Relaxed surfaces of Y4HfN5 (I4)

Miller indices refer to the conventional cell with roughly a = 7.6 Å, c = 4.8 Å. A slab's termination, or an adsorbate's site, needn't be the most stable one. Unless it was free, the lattice is the bulk crystal's, which may come from another functional.

A (130) slab (4 Hf, 20 N and 16 Y atoms), relaxed in r2SCAN:
40
Lattice="4.8135 0 0 2.4068 12.0119 0 0 0 22.7676" pbc="T T F"
Y 2.406 2.418 7.806
N 2.406 4.806 7.771
Y 4.813 4.808 7.804
Y 2.402 7.25 7.822
N 4.817 7.398 7.83
N 4.817 11.817 7.793
Y 2.402 11.963 7.796
N 4.812 2.403 7.945
N 2.552 9.605 7.883
Hf 4.712 9.601 8.009
N 4.806 0.123 10.126
N 2.402 2.402 10.113
Hf 4.811 2.407 10.136
N 4.812 4.697 10.129
N 4.795 9.609 10.085
Y 2.4 0.032 10.177
Y 2.405 4.809 10.178
Y 4.811 7.172 10.223
Y 2.391 9.595 10.239
N 2.399 7.206 10.283
Y 4.798 0.014 12.529
Y 2.404 2.438 12.545
N 4.805 2.403 12.485
Y 4.812 4.8 12.59
N 2.405 4.913 12.639
Hf 2.404 7.202 12.631
N 2.399 9.487 12.642
Y 4.807 9.578 12.591
N 2.388 0 12.683
N 4.809 7.208 12.654
Hf 2.306 0.008 14.758
N 2.405 7.206 14.823
N 0.145 0.004 14.884
N 2.411 2.212 14.938
Y 4.808 2.359 14.946
Y 2.406 4.802 14.964
N 4.813 4.804 14.997
Y 4.813 7.191 14.961
Y 2.403 9.658 14.972
N 4.817 9.804 14.974

A (130) slab with O added as an adsorbate (8 Hf, 40 N, 1 O and 32 Y atoms), relaxed in r2SCAN with the first 40 atoms held:
81
Lattice="9.6271 0 0 2.4068 12.0119 0 0 0 22.7676" pbc="T T F"
N 2.406 4.806 6.521
N 7.22 4.806 6.521
N 4.817 11.817 6.543
N 9.631 11.817 6.543
Y 2.402 11.963 6.546
Y 7.216 11.963 6.546
Y 2.406 2.418 6.556
Y 7.22 2.418 6.556
Y 4.813 4.808 6.554
Y 9.626 4.808 6.554
Y 2.402 7.25 6.572
Y 7.216 7.25 6.572
N 4.817 7.398 6.58
N 9.631 7.398 6.58
N 2.552 9.605 6.633
N 7.365 9.605 6.633
N 4.812 2.403 6.695
N 9.625 2.403 6.695
Hf 4.712 9.601 6.759
Hf 9.526 9.601 6.759
N 4.795 9.609 8.835
N 9.608 9.609 8.835
Y 2.4 0.032 8.927
Y 7.214 0.032 8.927
N 4.806 0.123 8.876
N 9.62 0.123 8.876
N 2.402 2.402 8.863
Hf 4.811 2.407 8.886
N 7.216 2.402 8.863
Hf 9.625 2.407 8.886
N 4.812 4.697 8.879
N 9.626 4.697 8.879
Y 2.405 4.809 8.928
Y 7.218 4.809 8.928
N 2.399 7.206 9.033
Y 4.811 7.172 8.973
N 7.212 7.206 9.033
Y 9.624 7.172 8.973
Y 2.391 9.595 8.989
Y 7.204 9.595 8.989
N 9.63 2.397 11.066
N 4.825 2.406 11.195
Y 0.009 0.038 11.3
Y 4.774 0.019 11.29
Y 2.378 2.4 11.323
Y 7.248 2.429 11.329
Y 4.816 4.796 11.344
Y 9.607 9.581 11.335
N 2.389 0.005 11.429
N 7.171 0.008 11.403
Y 9.632 4.757 11.382
N 2.4 4.947 11.368
N 7.233 4.893 11.406
Hf 2.407 7.211 11.391
N 4.807 7.209 11.402
Hf 7.222 7.202 11.387
N 9.608 7.194 11.4
N 2.399 9.482 11.386
N 7.214 9.469 11.396
Y 4.8 9.612 11.37
Hf 7.225 0.02 13.486
N 2.483 2.48 13.543
N 11.691 11.967 13.509
N 2.401 7.241 13.551
N 7.214 7.197 13.568
N 4.705 0.004 13.682
N 7.197 2.216 13.711
Y 4.804 2.387 13.729
Y 2.399 4.786 13.717
N 4.839 4.823 13.726
Y 7.261 4.752 13.748
Y 4.816 7.189 13.715
Y 9.625 7.187 13.719
Y 7.235 9.632 13.737
Y 2.37 9.682 13.744
N 4.81 9.785 13.725
N 9.587 9.762 13.704
N 9.638 4.83 13.774
Hf 4.928 11.978 13.763
Y 9.849 2.08 14.2
O 1.549 0.683 15.284

A (130) slab with O added as an adsorbate (8 Hf, 40 N, 1 O and 32 Y atoms), relaxed in r2SCAN with the first 40 atoms held:
81
Lattice="9.6271 0 0 2.4068 12.0119 0 0 0 22.7676" pbc="T T F"
N 2.406 4.806 6.521
N 7.22 4.806 6.521
N 4.817 11.817 6.543
N 9.631 11.817 6.543
Y 2.402 11.963 6.546
Y 7.216 11.963 6.546
Y 2.406 2.418 6.556
Y 7.22 2.418 6.556
Y 4.813 4.808 6.554
Y 9.626 4.808 6.554
Y 2.402 7.25 6.572
Y 7.216 7.25 6.572
N 4.817 7.398 6.58
N 9.631 7.398 6.58
N 2.552 9.605 6.633
N 7.365 9.605 6.633
N 4.812 2.403 6.695
N 9.625 2.403 6.695
Hf 4.712 9.601 6.759
Hf 9.526 9.601 6.759
N 4.795 9.609 8.835
N 9.608 9.609 8.835
Y 2.4 0.032 8.927
Y 7.214 0.032 8.927
N 4.806 0.123 8.876
N 9.62 0.123 8.876
N 2.402 2.402 8.863
Hf 4.811 2.407 8.886
N 7.216 2.402 8.863
Hf 9.625 2.407 8.886
N 4.812 4.697 8.879
N 9.626 4.697 8.879
Y 2.405 4.809 8.928
Y 7.218 4.809 8.928
N 2.399 7.206 9.033
Y 4.811 7.172 8.973
N 7.212 7.206 9.033
Y 9.624 7.172 8.973
Y 2.391 9.595 8.989
Y 7.204 9.595 8.989
N 4.813 2.409 11.224
N 9.615 2.402 11.224
Y 4.808 0.016 11.28
Y 2.405 2.443 11.289
Y 7.218 2.435 11.3
Y 9.617 4.806 11.344
N 2.423 9.455 11.339
Y 12.021 11.994 11.301
N 2.386 0.026 11.401
Y 4.81 4.822 11.383
N 2.413 4.877 11.362
N 7.207 4.915 11.41
Hf 2.5 7.234 11.396
N 4.749 7.222 11.372
Hf 7.221 7.223 11.428
N 9.508 7.212 11.392
N 7.23 9.476 11.386
Y 4.801 9.58 11.375
Y 9.658 9.571 11.39
N 9.624 12.002 11.448
N 2.285 7.095 13.425
Hf 2.304 0.026 13.491
Hf 9.548 12.01 13.527
N 5.006 0.019 13.626
N 7.209 7.218 13.577
N 4.931 9.951 13.584
N 0.171 0.013 13.655
N 7.237 2.218 13.684
N 2.421 2.251 13.66
Y 4.811 2.36 13.721
Y 9.616 2.36 13.709
Y 2.394 4.796 13.713
Y 7.198 4.823 13.739
N 9.606 4.792 13.722
Y 9.635 7.198 13.717
Y 7.218 9.675 13.748
N 9.646 9.804 13.739
N 4.8 4.763 13.758
Y 4.699 7.273 14.03
Y 2.53 9.578 14.071
O 3.616 8.369 15.428

A (130) slab with O added as an adsorbate (8 Hf, 40 N, 1 O and 32 Y atoms), relaxed in r2SCAN with the first 40 atoms held:
81
Lattice="9.6271 0 0 2.4068 12.0119 0 0 0 22.7676" pbc="T T F"
N 2.406 4.806 6.521
N 7.22 4.806 6.521
N 4.817 11.817 6.543
N 9.631 11.817 6.543
Y 2.402 11.963 6.546
Y 7.216 11.963 6.546
Y 2.406 2.418 6.556
Y 7.22 2.418 6.556
Y 4.813 4.808 6.554
Y 9.626 4.808 6.554
Y 2.402 7.25 6.572
Y 7.216 7.25 6.572
N 4.817 7.398 6.58
N 9.631 7.398 6.58
N 2.552 9.605 6.633
N 7.365 9.605 6.633
N 4.812 2.403 6.695
N 9.625 2.403 6.695
Hf 4.712 9.601 6.759
Hf 9.526 9.601 6.759
N 4.795 9.609 8.835
N 9.608 9.609 8.835
Y 2.4 0.032 8.927
Y 7.214 0.032 8.927
N 4.806 0.123 8.876
N 9.62 0.123 8.876
N 2.402 2.402 8.863
Hf 4.811 2.407 8.886
N 7.216 2.402 8.863
Hf 9.625 2.407 8.886
N 4.812 4.697 8.879
N 9.626 4.697 8.879
Y 2.405 4.809 8.928
Y 7.218 4.809 8.928
N 2.399 7.206 9.033
Y 4.811 7.172 8.973
N 7.212 7.206 9.033
Y 9.624 7.172 8.973
Y 2.391 9.595 8.989
Y 7.204 9.595 8.989
N 4.811 2.402 11.207
N 9.625 2.398 11.207
Y 0.041 0.013 11.314
Y 4.759 0.013 11.312
Y 2.4 2.37 11.332
Y 7.216 2.428 11.302
Y 4.804 4.793 11.347
Y 9.629 4.786 11.348
Y 9.618 9.585 11.347
N 4.805 12.007 11.261
N 7.202 0.002 11.424
N 2.403 4.928 11.383
N 7.216 4.916 11.39
Hf 2.418 7.215 11.394
N 4.796 7.212 11.393
Hf 7.218 7.209 11.384
N 9.61 7.205 11.401
N 2.406 9.484 11.394
N 7.219 9.479 11.391
Y 4.805 9.638 11.393
Hf 7.232 0.009 13.5
N 9.4 0.003 13.606
N 2.413 2.332 13.629
N 2.395 7.215 13.554
N 7.216 7.201 13.555
N 4.834 0.002 13.66
N 7.209 2.246 13.663
Y 2.405 4.773 13.72
N 4.815 4.798 13.723
Y 7.218 4.794 13.716
N 9.618 4.793 13.729
Y 4.806 7.223 13.717
Y 9.629 7.196 13.71
N 4.819 9.695 13.695
N 9.614 9.764 13.701
Y 9.635 2.321 13.79
Y 4.817 2.362 13.76
Y 7.233 9.648 13.76
Y 2.399 9.69 13.778
Hf 2.507 0.001 13.986
O 2.251 0.082 15.769

A (130) slab (8 Hf, 40 N and 32 Y atoms), relaxed in r2SCAN with the first 40 atoms held:
80
Lattice="9.6271 0 0 2.4068 12.0119 0 0 0 22.7676" pbc="T T F"
N 2.406 4.806 6.521
N 7.22 4.806 6.521
N 4.817 11.817 6.543
N 9.631 11.817 6.543
Y 2.402 11.963 6.546
Y 7.216 11.963 6.546
Y 2.406 2.418 6.556
Y 7.22 2.418 6.556
Y 4.813 4.808 6.554
Y 9.626 4.808 6.554
Y 2.402 7.25 6.572
Y 7.216 7.25 6.572
N 4.817 7.398 6.58
N 9.631 7.398 6.58
N 2.552 9.605 6.633
N 7.365 9.605 6.633
N 4.812 2.403 6.695
N 9.625 2.403 6.695
Hf 4.712 9.601 6.759
Hf 9.526 9.601 6.759
N 4.795 9.609 8.835
N 9.608 9.609 8.835
Y 2.4 0.032 8.927
Y 7.214 0.032 8.927
N 4.806 0.123 8.876
N 9.62 0.123 8.876
N 2.402 2.402 8.863
Hf 4.811 2.407 8.886
N 7.216 2.402 8.863
Hf 9.625 2.407 8.886
N 4.812 4.697 8.879
N 9.626 4.697 8.879
Y 2.405 4.809 8.928
Y 7.218 4.809 8.928
N 2.399 7.206 9.033
Y 4.811 7.172 8.973
N 7.212 7.206 9.033
Y 9.624 7.172 8.973
Y 2.391 9.595 8.989
Y 7.204 9.595 8.989
N 4.81 2.402 11.23
N 9.624 2.402 11.234
Y 0.002 0.011 11.274
Y 4.816 0.012 11.275
Y 2.398 2.436 11.292
Y 7.211 2.437 11.293
Y 4.805 4.799 11.337
Y 9.618 4.799 11.337
Y 4.799 9.579 11.336
Y 9.613 9.579 11.337
N 2.41 -0.001 11.43
N 2.398 4.911 11.389
N 7.211 4.911 11.389
Hf 2.406 7.205 11.378
N 4.791 7.208 11.402
Hf 7.22 7.205 11.377
N 9.604 7.208 11.402
N 2.401 9.485 11.392
N 7.215 9.484 11.392
N 9.63 12.01 11.432
Hf 2.495 0.006 13.507
Hf 7.307 0.006 13.507
N 4.656 0.003 13.633
N 9.47 0.002 13.631
N 2.393 7.203 13.57
N 7.207 7.203 13.57
N 2.392 2.21 13.682
N 7.204 2.212 13.683
Y 4.807 2.356 13.695
Y 9.62 2.356 13.69
Y 2.396 4.801 13.712
N 4.804 4.805 13.743
Y 7.211 4.801 13.711
N 9.618 4.806 13.74
Y 4.802 7.193 13.708
Y 9.615 7.192 13.708
Y 2.397 9.66 13.719
Y 7.213 9.658 13.719
N 4.797 9.805 13.723
N 9.609 9.804 13.724

A (130) slab with H added as an adsorbate (1 H, 6 Hf, 30 N and 24 Y atoms), relaxed in RPBE with the first 38 atoms held:
61
Lattice="9.7258 0 0 2.4314 12.1229 0 0 0 20.4044" pbc="T T F"
N 2.428 4.832 6.496
N 7.291 4.832 6.496
Y 2.42 7.332 6.531
Y 7.283 7.332 6.531
N 4.87 7.492 6.52
N 9.732 7.492 6.52
N 4.867 11.943 6.548
N 9.729 11.943 6.548
Y 2.43 2.416 6.587
Y 7.292 2.416 6.587
Y 4.859 4.818 6.551
Y 9.722 4.818 6.551
N 2.591 9.705 6.616
N 7.454 9.705 6.616
Y 2.426 12.084 6.582
Y 7.289 12.084 6.582
N 4.863 2.412 6.699
N 9.726 2.412 6.699
Hf 4.75 9.709 6.761
Hf 9.613 9.709 6.761
N 4.856 4.75 8.923
N 9.719 4.75 8.923
Y 2.43 4.827 8.914
Y 7.293 4.827 8.914
Y 4.845 7.245 8.911
Y 9.708 7.245 8.911
N 4.835 9.697 8.893
N 9.698 9.697 8.893
Y 2.43 0.022 8.991
Y 7.293 0.022 8.991
N 4.857 0.1 8.981
N 9.72 0.1 8.981
N 2.432 2.425 8.952
Hf 4.859 2.425 8.952
N 7.295 2.425 8.952
Hf 9.722 2.425 8.952
Y 2.413 9.726 8.994
Y 7.276 9.726 8.994
N 2.413 7.278 8.958
N 7.269 7.279 9.006
Hf 7.349 7.262 11.131
N 4.858 2.434 11.19
N 9.718 2.448 11.183
N 9.463 7.269 11.229
Y 2.42 2.447 11.313
Y 7.294 2.439 11.315
Y 4.86 4.868 11.326
Y 9.729 4.916 11.346
N 2.433 4.971 11.294
N 7.271 5.012 11.341
Hf 2.582 7.264 11.339
N 4.719 7.269 11.305
N 2.438 9.55 11.33
N 2.425 0.011 11.391
Y 4.859 0.027 11.35
N 7.289 0.008 11.394
Y 9.715 0.014 11.352
N 7.275 9.499 11.373
Y 9.716 9.614 11.409
Y 4.851 9.666 11.392
H 2.093 7.25 13.222

A (130) slab with H added as an adsorbate (1 H, 6 Hf, 30 N and 24 Y atoms), relaxed in RPBE with the first 38 atoms held:
61
Lattice="9.7258 0 0 2.4314 12.1229 0 0 0 20.4044" pbc="T T F"
N 2.428 4.832 6.496
N 7.291 4.832 6.496
Y 2.42 7.332 6.531
Y 7.283 7.332 6.531
N 4.87 7.492 6.52
N 9.732 7.492 6.52
N 4.867 11.943 6.548
N 9.729 11.943 6.548
Y 2.43 2.416 6.587
Y 7.292 2.416 6.587
Y 4.859 4.818 6.551
Y 9.722 4.818 6.551
N 2.591 9.705 6.616
N 7.454 9.705 6.616
Y 2.426 12.084 6.582
Y 7.289 12.084 6.582
N 4.863 2.412 6.699
N 9.726 2.412 6.699
Hf 4.75 9.709 6.761
Hf 9.613 9.709 6.761
N 4.856 4.75 8.923
N 9.719 4.75 8.923
Y 2.43 4.827 8.914
Y 7.293 4.827 8.914
Y 4.845 7.245 8.911
Y 9.708 7.245 8.911
N 4.835 9.697 8.893
N 9.698 9.697 8.893
Y 2.43 0.022 8.991
Y 7.293 0.022 8.991
N 4.857 0.1 8.981
N 9.72 0.1 8.981
N 2.432 2.425 8.952
Hf 4.859 2.425 8.952
N 7.295 2.425 8.952
Hf 9.722 2.425 8.952
Y 2.413 9.726 8.994
Y 7.276 9.726 8.994
N 2.409 7.273 9.021
N 7.266 7.294 8.994
N 4.783 2.372 11.082
Hf 2.33 7.258 11.146
Hf 7.19 7.27 11.122
N 9.705 2.442 11.189
N 7.375 5.12 11.231
Y 4.848 0.022 11.35
Y 2.434 2.439 11.315
Y 9.723 4.893 11.318
N 5.037 7.257 11.284
N 9.901 7.276 11.276
N 2.415 0.009 11.391
N 7.279 0.025 11.399
Y 9.715 0.041 11.354
N 2.462 5.024 11.357
N 2.442 9.479 11.388
N 7.305 9.508 11.371
Y 4.847 9.642 11.378
Y 9.721 9.643 11.38
Y 7.238 2.46 11.465
Y 4.925 4.842 11.491
H 6.09 3.598 13.09

A (130) slab with H added as an adsorbate (1 H, 6 Hf, 30 N and 24 Y atoms), relaxed in RPBE with the first 38 atoms held:
61
Lattice="9.7258 0 0 2.4314 12.1229 0 0 0 20.4044" pbc="T T F"
N 2.428 4.832 6.496
N 7.291 4.832 6.496
Y 2.42 7.332 6.531
Y 7.283 7.332 6.531
N 4.87 7.492 6.52
N 9.732 7.492 6.52
N 4.867 11.943 6.548
N 9.729 11.943 6.548
Y 2.43 2.416 6.587
Y 7.292 2.416 6.587
Y 4.859 4.818 6.551
Y 9.722 4.818 6.551
N 2.591 9.705 6.616
N 7.454 9.705 6.616
Y 2.426 12.084 6.582
Y 7.289 12.084 6.582
N 4.863 2.412 6.699
N 9.726 2.412 6.699
Hf 4.75 9.709 6.761
Hf 9.613 9.709 6.761
N 4.856 4.75 8.923
N 9.719 4.75 8.923
Y 2.43 4.827 8.914
Y 7.293 4.827 8.914
Y 4.845 7.245 8.911
Y 9.708 7.245 8.911
N 4.835 9.697 8.893
N 9.698 9.697 8.893
Y 2.43 0.022 8.991
Y 7.293 0.022 8.991
N 4.857 0.1 8.981
N 9.72 0.1 8.981
N 2.432 2.425 8.952
Hf 4.859 2.425 8.952
N 7.295 2.425 8.952
Hf 9.722 2.425 8.952
Y 2.413 9.726 8.994
Y 7.276 9.726 8.994
N 2.404 7.286 9.002
N 7.266 7.276 9.018
N 4.902 2.428 11.132
Hf 2.319 7.263 11.13
Hf 7.179 7.258 11.141
N 9.716 2.433 11.166
Y 7.294 2.439 11.321
Y 9.733 4.887 11.338
N 7.299 5.025 11.346
N 2.435 5.091 11.275
N 5.019 7.257 11.275
N 9.88 7.268 11.276
Y 4.865 0.036 11.365
N 7.288 0.013 11.39
Y 9.72 0.023 11.358
Y 4.835 4.874 11.365
N 2.438 9.504 11.374
N 7.3 9.479 11.378
Y 4.851 9.645 11.387
Y 9.712 9.641 11.377
N 4.858 12.099 11.364
Y 2.435 2.407 11.541
H 2.76 2.773 13.605

A (130) slab with OH added as an adsorbate (1 H, 6 Hf, 30 N, 1 O and 24 Y atoms), relaxed in RPBE with the first 38 atoms held:
62
Lattice="9.7258 0 0 2.4314 12.1229 0 0 0 20.4044" pbc="T T F"
N 2.428 4.832 6.496
N 7.291 4.832 6.496
Y 2.42 7.332 6.531
Y 7.283 7.332 6.531
N 4.87 7.492 6.52
N 9.732 7.492 6.52
N 4.867 11.943 6.548
N 9.729 11.943 6.548
Y 2.43 2.416 6.587
Y 7.292 2.416 6.587
Y 4.859 4.818 6.551
Y 9.722 4.818 6.551
N 2.591 9.705 6.616
N 7.454 9.705 6.616
Y 2.426 12.084 6.582
Y 7.289 12.084 6.582
N 4.863 2.412 6.699
N 9.726 2.412 6.699
Hf 4.75 9.709 6.761
Hf 9.613 9.709 6.761
N 4.856 4.75 8.923
N 9.719 4.75 8.923
Y 2.43 4.827 8.914
Y 7.293 4.827 8.914
Y 4.845 7.245 8.911
Y 9.708 7.245 8.911
N 4.835 9.697 8.893
N 9.698 9.697 8.893
Y 2.43 0.022 8.991
Y 7.293 0.022 8.991
N 4.857 0.1 8.981
N 9.72 0.1 8.981
N 2.432 2.425 8.952
Hf 4.859 2.425 8.952
N 7.295 2.425 8.952
Hf 9.722 2.425 8.952
Y 2.413 9.726 8.994
Y 7.276 9.726 8.994
N 2.403 7.294 8.994
N 7.272 7.274 9.019
N 9.645 2.367 11.077
Hf 2.326 7.275 11.122
Hf 7.197 7.261 11.145
N 4.842 2.438 11.191
N 2.532 5.136 11.239
Y 9.711 0.02 11.349
Y 7.297 2.434 11.316
Y 4.868 4.896 11.312
N 5.045 7.28 11.275
N 9.897 7.255 11.287
N 2.417 0.025 11.399
Y 4.852 0.04 11.353
N 7.277 0.011 11.391
N 7.327 5.028 11.355
N 2.441 9.51 11.374
N 7.307 9.482 11.388
Y 4.86 9.643 11.378
Y 9.709 9.645 11.375
Y 2.366 2.457 11.49
Y 9.779 4.835 11.509
O 1.185 3.581 13.228
H 1.778 4.187 13.703

A (130) slab with OH added as an adsorbate (1 H, 6 Hf, 30 N, 1 O and 24 Y atoms), relaxed in RPBE with the first 38 atoms held:
62
Lattice="9.7258 0 0 2.4314 12.1229 0 0 0 20.4044" pbc="T T F"
N 2.428 4.832 6.496
N 7.291 4.832 6.496
Y 2.42 7.332 6.531
Y 7.283 7.332 6.531
N 4.87 7.492 6.52
N 9.732 7.492 6.52
N 4.867 11.943 6.548
N 9.729 11.943 6.548
Y 2.43 2.416 6.587
Y 7.292 2.416 6.587
Y 4.859 4.818 6.551
Y 9.722 4.818 6.551
N 2.591 9.705 6.616
N 7.454 9.705 6.616
Y 2.426 12.084 6.582
Y 7.289 12.084 6.582
N 4.863 2.412 6.699
N 9.726 2.412 6.699
Hf 4.75 9.709 6.761
Hf 9.613 9.709 6.761
N 4.856 4.75 8.923
N 9.719 4.75 8.923
Y 2.43 4.827 8.914
Y 7.293 4.827 8.914
Y 4.845 7.245 8.911
Y 9.708 7.245 8.911
N 4.835 9.697 8.893
N 9.698 9.697 8.893
Y 2.43 0.022 8.991
Y 7.293 0.022 8.991
N 4.857 0.1 8.981
N 9.72 0.1 8.981
N 2.432 2.425 8.952
Hf 4.859 2.425 8.952
N 7.295 2.425 8.952
Hf 9.722 2.425 8.952
Y 2.413 9.726 8.994
Y 7.276 9.726 8.994
N 2.409 7.279 9.007
N 7.282 7.281 8.958
Hf 2.475 7.262 11.131
N 4.855 2.446 11.182
N 9.719 2.435 11.188
N 4.602 7.269 11.24
Y 9.72 0.028 11.348
Y 2.43 2.439 11.313
Y 7.282 2.449 11.315
Y 4.858 4.914 11.342
Y 9.728 4.867 11.325
N 2.409 5.007 11.339
N 7.295 4.969 11.29
N 9.617 7.268 11.284
N 2.424 0.011 11.395
Y 4.851 0.014 11.352
N 7.286 0.014 11.389
Hf 7.445 7.253 11.393
N 2.411 9.503 11.371
N 7.298 9.545 11.352
Y 4.837 9.623 11.382
Y 9.721 9.664 11.378
O 7.116 7.157 13.421
H 7.09 7.973 13.939

A (001) slab with H added as an adsorbate (1 H, 3 Hf, 15 N and 12 Y atoms), relaxed in RPBE with the first 20 atoms held:
31
Lattice="7.6672 0 0 0 7.6672 0 0 0 20.2888" pbc="T T F"
N 2.164 0.722 6.5
Y 4.642 1.535 6.519
N 6.945 2.164 6.5
Y 1.535 3.026 6.519
Y 6.133 4.642 6.519
N 0.722 5.503 6.5
Y 3.026 6.133 6.519
N 5.503 6.945 6.5
N 3.834 3.834 6.625
Hf 0 0 6.682
N 0 0 8.831
Y 2.295 0.774 8.903
N 4.558 1.654 8.905
Y 6.893 2.295 8.903
N 1.654 3.109 8.905
N 6.013 4.558 8.905
Y 0.774 5.372 8.903
N 3.109 6.013 8.905
Y 5.372 6.893 8.903
Hf 3.834 3.834 8.957
N 3.834 3.834 11.176
N 2.185 0.726 11.27
Y 4.651 1.524 11.309
N 6.942 2.185 11.27
Y 1.523 3.015 11.309
Y 6.144 4.65 11.309
N 0.726 5.485 11.27
Y 3.015 6.144 11.309
N 5.485 6.942 11.269
Hf 7.665 7.666 11.415
H 7.65 7.659 13.324

A (001) slab with H added as an adsorbate (1 H, 3 Hf, 15 N and 12 Y atoms), relaxed in RPBE with the first 20 atoms held:
31
Lattice="7.6672 0 0 0 7.6672 0 0 0 20.2888" pbc="T T F"
N 2.164 0.722 6.5
Y 4.642 1.535 6.519
N 6.945 2.164 6.5
Y 1.535 3.026 6.519
Y 6.133 4.642 6.519
N 0.722 5.503 6.5
Y 3.026 6.133 6.519
N 5.503 6.945 6.5
N 3.834 3.834 6.625
Hf 0 0 6.682
N 0 0 8.831
Y 2.295 0.774 8.903
N 4.558 1.654 8.905
Y 6.893 2.295 8.903
N 1.654 3.109 8.905
N 6.013 4.558 8.905
Y 0.774 5.372 8.903
N 3.109 6.013 8.905
Y 5.372 6.893 8.903
Hf 3.834 3.834 8.957
N 3.75 3.88 11.087
Hf 0.006 7.661 11.079
N 7.032 2.067 11.173
N 2.148 0.707 11.281
Y 1.539 3.004 11.287
N 0.711 5.485 11.28
Y 3.006 6.146 11.299
N 5.521 6.961 11.313
Y 6.109 4.639 11.45
Y 4.742 1.604 11.475
H 5.443 3.152 13.057

A (001) slab with H added as an adsorbate (1 H, 3 Hf, 15 N and 12 Y atoms), relaxed in RPBE with the first 20 atoms held:
31
Lattice="7.6672 0 0 0 7.6672 0 0 0 20.2888" pbc="T T F"
N 2.153 0.716 6.488
Y 4.659 1.521 6.494
N 6.951 2.153 6.488
Y 1.521 3.009 6.494
Y 6.146 4.659 6.494
N 0.716 5.514 6.488
Y 3.009 6.146 6.494
N 5.514 6.951 6.488
N 3.834 3.834 6.604
Hf 0 0 6.712
Hf 3.834 3.834 8.831
Y 2.295 0.774 8.886
N 4.558 1.654 8.883
Y 6.893 2.295 8.886
N 1.654 3.109 8.883
N 6.013 4.558 8.883
Y 0.774 5.372 8.886
N 3.109 6.013 8.883
Y 5.372 6.893 8.886
N 0 0 8.957
N 3.833 3.834 11.147
N 2.206 0.732 11.241
N 6.936 2.201 11.242
N 0.731 5.468 11.243
N 5.473 6.936 11.243
Y 4.636 1.535 11.286
Y 1.536 3.027 11.287
Y 6.133 4.637 11.286
Y 3.027 6.133 11.287
Hf 7.662 7.666 11.366
H 7.665 0.012 13.294

A (001) slab with OH added as an adsorbate (1 H, 3 Hf, 15 N, 1 O and 12 Y atoms), relaxed in RPBE with the first 20 atoms held:
32
Lattice="7.6672 0 0 0 7.6672 0 0 0 20.2888" pbc="T T F"
N 2.164 0.722 6.5
Y 4.642 1.535 6.519
N 6.945 2.164 6.5
Y 1.535 3.026 6.519
Y 6.133 4.642 6.519
N 0.722 5.503 6.5
Y 3.026 6.133 6.519
N 5.503 6.945 6.5
N 3.834 3.834 6.625
Hf 0 0 6.682
N 0 0 8.831
Y 2.295 0.774 8.903
N 4.558 1.654 8.905
Y 6.893 2.295 8.903
N 1.654 3.109 8.905
N 6.013 4.558 8.905
Y 0.774 5.372 8.903
N 3.109 6.013 8.905
Y 5.372 6.893 8.903
Hf 3.834 3.834 8.957
Hf 0.007 0.006 11.077
N 3.787 3.749 11.079
N 5.607 7.049 11.18
N 2.187 0.709 11.285
Y 4.66 1.545 11.278
N 6.965 2.156 11.28
Y 1.522 3.006 11.298
N 0.704 5.524 11.317
Y 6.055 4.73 11.493
Y 3.028 6.103 11.476
O 4.5 5.371 13.21
H 4.858 6.109 13.733

A (001) slab with OH added as an adsorbate (1 H, 3 Hf, 15 N, 1 O and 12 Y atoms), relaxed in RPBE with the first 20 atoms held:
32
Lattice="7.6672 0 0 0 7.6672 0 0 0 20.2888" pbc="T T F"
N 2.164 0.722 6.5
Y 4.642 1.535 6.519
N 6.945 2.164 6.5
Y 1.535 3.026 6.519
Y 6.133 4.642 6.519
N 0.722 5.503 6.5
Y 3.026 6.133 6.519
N 5.503 6.945 6.5
N 3.834 3.834 6.625
Hf 0 0 6.682
N 0 0 8.831
Y 2.295 0.774 8.903
N 4.558 1.654 8.905
Y 6.893 2.295 8.903
N 1.654 3.109 8.905
N 6.013 4.558 8.905
Y 0.774 5.372 8.903
N 3.109 6.013 8.905
Y 5.372 6.893 8.903
Hf 3.834 3.834 8.957
N 3.833 3.835 11.176
N 2.211 0.739 11.261
Y 4.633 1.52 11.294
N 6.943 2.179 11.289
Y 1.53 3.026 11.295
Y 6.141 4.645 11.302
N 0.727 5.479 11.265
Y 3.029 6.146 11.302
N 5.46 6.933 11.262
Hf 0.001 7.662 11.474
O 0.04 7.566 13.496
H 7.461 0.617 14.09

A (001) slab with OH added as an adsorbate (1 H, 3 Hf, 15 N, 1 O and 12 Y atoms), relaxed in RPBE with the first 20 atoms held:
32
Lattice="7.6672 0 0 0 7.6672 0 0 0 20.2888" pbc="T T F"
N 2.153 0.716 6.488
Y 4.659 1.521 6.494
N 6.951 2.153 6.488
Y 1.521 3.009 6.494
Y 6.146 4.659 6.494
N 0.716 5.514 6.488
Y 3.009 6.146 6.494
N 5.514 6.951 6.488
N 3.834 3.834 6.604
Hf 0 0 6.712
Hf 3.834 3.834 8.831
Y 2.295 0.774 8.886
N 4.558 1.654 8.883
Y 6.893 2.295 8.886
N 1.654 3.109 8.883
N 6.013 4.558 8.883
Y 0.774 5.372 8.886
N 3.109 6.013 8.883
Y 5.372 6.893 8.886
N 0 0 8.957
N 3.79 3.758 11.02
Hf 0 0.006 11.105
Y 4.643 1.559 11.249
N 5.59 7.045 11.172
N 2.194 0.719 11.271
N 6.958 2.173 11.266
Y 1.535 3.023 11.269
N 0.711 5.515 11.301
Y 6.042 4.708 11.465
Y 3.043 6.093 11.451
O 4.494 5.337 13.189
H 4.853 6.068 13.719

A (001) slab (4 Hf, 20 N and 16 Y atoms), relaxed in r2SCAN with the first 20 atoms held:
40
Lattice="7.597 0 0 0 7.597 0 0 0 22.596" pbc="T T F"
N 0 0 10.132
Y 2.274 0.763 10.089
N 4.514 1.642 10.088
Y 6.834 2.274 10.089
N 1.642 3.083 10.088
Hf 3.798 3.798 10.057
N 5.955 4.514 10.088
Y 0.763 5.323 10.089
N 3.083 5.955 10.088
Y 5.323 6.834 10.089
Hf 0 0 12.464
N 2.156 0.716 12.495
Y 4.562 1.525 12.496
N 6.881 2.156 12.495
Y 1.525 3.035 12.496
N 3.798 3.798 12.539
Y 6.072 4.562 12.496
N 0.716 5.441 12.495
Y 3.035 6.072 12.496
N 5.441 6.881 12.495
N 2.134 0.714 7.73
Y 4.6 1.512 7.727
N 6.883 2.134 7.73
Y 1.512 2.997 7.727
Y 6.085 4.6 7.727
N 0.714 5.463 7.73
Y 2.997 6.085 7.727
N 5.463 6.883 7.73
Hf 0 0 7.931
N 3.798 3.798 7.863
N 0 0 14.735
Hf 3.798 3.798 14.678
Y 2.276 0.792 14.854
N 4.517 1.658 14.852
Y 6.805 2.276 14.854
N 1.658 3.08 14.852
N 5.939 4.517 14.852
Y 0.792 5.321 14.854
N 3.08 5.939 14.852
Y 5.321 6.805 14.854
